Relaxed structures from a DFT study of SiH3 adsorbed on Mo/Si-terminated tetragonal MoSi2(110)

They can include metastable forms and reference structures, such as a clean host or a free molecule. Learned potentials proposed many of the starting structures, and made any amorphous part.

A slab (H3Mo28Si57), relaxed in rev-vdW-DF2 with the first 42 atoms held:
88
Lattice="12.0174 0 0 -6.0044 10.4182 0 0 0 22.5" pbc="T T F"
Si 10.746 0.245 6
Mo 8.155 0.744 6
Si 5.564 1.243 6
Si 3.021 1.733 6
Mo 0.43 2.232 6
Si 9.857 2.732 6
Si 7.314 3.222 6
Mo 4.723 3.721 6
Si 2.132 4.22 6
Si -0.411 4.71 6
Mo -3.002 5.209 6
Si 6.424 5.708 6
Si 3.881 6.198 6
Mo 1.29 6.697 6
Si -1.301 7.197 6
Si -3.844 7.686 6
Mo 5.583 8.186 6
Si 2.992 8.685 6
Si 0.449 9.175 6
Mo -2.142 9.674 6
Si -4.733 10.173 6
Mo 0 0 8.274
Si 9.426 0.499 8.274
Si 6.884 0.989 8.274
Mo 4.293 1.488 8.274
Si 1.702 1.988 8.274
Si -0.841 2.477 8.274
Mo 8.585 2.977 8.274
Si 5.994 3.476 8.274
Si 3.451 3.966 8.274
Mo 0.86 4.465 8.274
Si -1.731 4.964 8.274
Si 7.744 5.454 8.274
Mo 5.153 5.953 8.274
Si 2.562 6.452 8.274
Si 0.019 6.942 8.274
Mo -2.572 7.441 8.274
Si 6.854 7.941 8.274
Si 4.312 8.431 8.274
Mo 1.721 8.93 8.274
Si -0.871 9.429 8.274
Si -3.413 9.919 8.274
Mo 8.155 0.744 10.502
Mo 4.729 3.722 10.512
Mo 9.008 5.21 10.512
Mo 1.286 6.699 10.52
Mo 5.577 8.18 10.504
Mo -2.142 9.672 10.511
Si 10.744 0.242 10.567
Si 5.571 1.24 10.558
Si 3.024 1.74 10.584
Mo 0.44 2.245 10.576
Si 9.857 2.734 10.569
Si 7.31 3.22 10.565
Si 2.144 4.222 10.581
Si -0.42 4.718 10.569
Si 6.424 5.709 10.563
Si 3.875 6.198 10.57
Si -1.302 7.197 10.572
Si -3.848 7.688 10.564
Si 2.995 8.687 10.563
Si 0.446 9.177 10.56
Si -4.735 10.172 10.576
Mo 4.312 1.48 12.71
Mo 8.578 2.972 12.717
Mo 5.156 5.955 12.715
Mo -2.578 7.443 12.723
Mo 1.716 8.939 12.709
Mo 5.993 10.381 12.723
Si 9.395 0.493 12.809
Si 6.905 0.994 12.804
Si -0.872 2.459 12.825
Si 5.975 3.479 12.822
Si 3.493 3.956 12.825
Mo 0.854 4.524 12.777
Si -1.768 4.979 12.832
Si 7.769 5.447 12.815
Si 2.541 6.481 12.831
Si 0.038 6.956 12.826
Si 6.821 7.939 12.804
Si 4.327 8.407 12.812
Si -0.884 9.429 12.804
Si -3.38 9.895 12.817
Si 1.731 1.854 13.012
H 0.709 4.66 14.615
Si 1.227 3.083 14.928
H 2.454 3.356 15.749
H 0.12 2.631 15.829

A slab (H3Mo28Si57), relaxed in rev-vdW-DF2 with the first 42 atoms held:
88
Lattice="12.0174 0 0 -6.0044 10.4182 0 0 0 22.5" pbc="T T F"
Si 10.746 0.245 6
Mo 8.155 0.744 6
Si 5.564 1.243 6
Si 3.021 1.733 6
Mo 0.43 2.232 6
Si 9.857 2.732 6
Si 7.314 3.222 6
Mo 4.723 3.721 6
Si 2.132 4.22 6
Si -0.411 4.71 6
Mo -3.002 5.209 6
Si 6.424 5.708 6
Si 3.881 6.198 6
Mo 1.29 6.697 6
Si -1.301 7.197 6
Si -3.844 7.686 6
Mo 5.583 8.186 6
Si 2.992 8.685 6
Si 0.449 9.175 6
Mo -2.142 9.674 6
Si -4.733 10.173 6
Mo 0 0 8.274
Si 9.426 0.499 8.274
Si 6.884 0.989 8.274
Mo 4.293 1.488 8.274
Si 1.702 1.988 8.274
Si -0.841 2.477 8.274
Mo 8.585 2.977 8.274
Si 5.994 3.476 8.274
Si 3.451 3.966 8.274
Mo 0.86 4.465 8.274
Si -1.731 4.964 8.274
Si 7.744 5.454 8.274
Mo 5.153 5.953 8.274
Si 2.562 6.452 8.274
Si 0.019 6.942 8.274
Mo -2.572 7.441 8.274
Si 6.854 7.941 8.274
Si 4.312 8.431 8.274
Mo 1.721 8.93 8.274
Si -0.871 9.429 8.274
Si -3.413 9.919 8.274
Mo 8.161 0.749 10.505
Mo 0.435 2.231 10.52
Mo 4.73 3.72 10.512
Mo 9.009 5.209 10.512
Mo 5.583 8.185 10.502
Mo -2.142 9.677 10.51
Si 10.743 0.243 10.563
Si 5.568 1.243 10.564
Si 3.022 1.733 10.571
Si 9.863 2.732 10.57
Si 7.314 3.221 10.563
Si 2.141 4.212 10.568
Si -0.424 4.709 10.581
Si 6.428 5.71 10.565
Si 3.881 6.196 10.569
Mo 1.28 6.684 10.575
Si -1.303 7.19 10.584
Si -3.85 7.69 10.558
Si 2.994 8.687 10.568
Si 0.451 9.176 10.576
Si -4.73 10.171 10.559
Mo 4.298 1.487 12.724
Mo 8.582 2.975 12.716
Mo 5.161 5.958 12.717
Mo -2.591 7.451 12.711
Mo 1.739 8.966 12.724
Mo -6 10.41 12.709
Si 9.41 0.522 12.812
Si 6.917 0.991 12.804
Si 1.682 1.975 12.826
Si -0.82 2.449 12.832
Si 5.97 3.483 12.814
Si 3.49 3.951 12.831
Mo 0.867 4.407 12.775
Si -1.773 4.974 12.824
Si 7.763 5.451 12.822
Si 2.592 6.467 12.824
Si 6.833 7.937 12.804
Si 4.343 8.436 12.81
Si -0.904 9.453 12.815
Si -3.401 9.92 12.803
Si -0.01 7.074 13.011
H 0.991 4.26 14.615
Si 0.492 5.842 14.928
H -0.736 5.576 15.75
H 1.599 6.292 15.83

A slab (H3Mo28Si57), relaxed in rev-vdW-DF2 with the first 42 atoms held:
88
Lattice="12.0174 0 0 -6.0044 10.4182 0 0 0 22.5" pbc="T T F"
Si 10.746 0.245 6
Mo 8.155 0.744 6
Si 5.564 1.243 6
Si 3.021 1.733 6
Mo 0.43 2.232 6
Si 9.857 2.732 6
Si 7.314 3.222 6
Mo 4.723 3.721 6
Si 2.132 4.22 6
Si -0.411 4.71 6
Mo -3.002 5.209 6
Si 6.424 5.708 6
Si 3.881 6.198 6
Mo 1.29 6.697 6
Si -1.301 7.197 6
Si -3.844 7.686 6
Mo 5.583 8.186 6
Si 2.992 8.685 6
Si 0.449 9.175 6
Mo -2.142 9.674 6
Si -4.733 10.173 6
Mo 0 0 8.274
Si 9.426 0.499 8.274
Si 6.884 0.989 8.274
Mo 4.293 1.488 8.274
Si 1.702 1.988 8.274
Si -0.841 2.477 8.274
Mo 8.585 2.977 8.274
Si 5.994 3.476 8.274
Si 3.451 3.966 8.274
Mo 0.86 4.465 8.274
Si -1.731 4.964 8.274
Si 7.744 5.454 8.274
Mo 5.153 5.953 8.274
Si 2.562 6.452 8.274
Si 0.019 6.942 8.274
Mo -2.572 7.441 8.274
Si 6.854 7.941 8.274
Si 4.312 8.431 8.274
Mo 1.721 8.93 8.274
Si -0.871 9.429 8.274
Si -3.413 9.919 8.274
Mo 8.161 0.746 10.511
Mo 0.431 2.248 10.534
Mo 4.733 3.718 10.528
Si -0.423 4.712 10.543
Mo 9.011 5.21 10.506
Mo 1.285 6.683 10.535
Mo 5.588 8.19 10.506
Mo -2.136 9.665 10.507
Si 10.748 0.246 10.563
Si 5.566 1.239 10.564
Si 3.029 1.737 10.576
Si 9.859 2.732 10.573
Si 7.312 3.222 10.564
Si 2.155 4.215 10.617
Si 6.424 5.712 10.565
Si 3.886 6.192 10.573
Si -1.299 7.194 10.572
Si -3.846 7.686 10.564
Si 2.996 8.683 10.564
Si 0.45 9.175 10.567
Si -4.727 10.176 10.56
Mo 4.296 1.463 12.718
Mo 8.585 2.981 12.723
Mo 5.155 5.977 12.718
Mo -2.574 7.436 12.719
Mo 1.726 8.938 12.718
Mo -5.999 10.412 12.711
Si 9.407 0.505 12.812
Si 6.901 0.983 12.8
Si 1.691 1.975 12.821
Si -0.83 2.451 12.84
Si 5.996 3.481 12.826
Mo 0.823 4.47 12.794
Si -1.753 4.96 12.799
Si 7.764 5.458 12.806
Si 2.552 6.465 12.816
Si 0.038 6.966 12.838
Si 6.83 7.943 12.809
Si 4.335 8.442 12.808
Si -0.89 9.425 12.814
Si -3.393 9.908 12.802
Si 3.564 3.938 13.164
H 0.568 4.527 14.639
Si 2.167 4.216 15.027
H 2.003 3.002 15.89
H 2.476 5.41 15.878
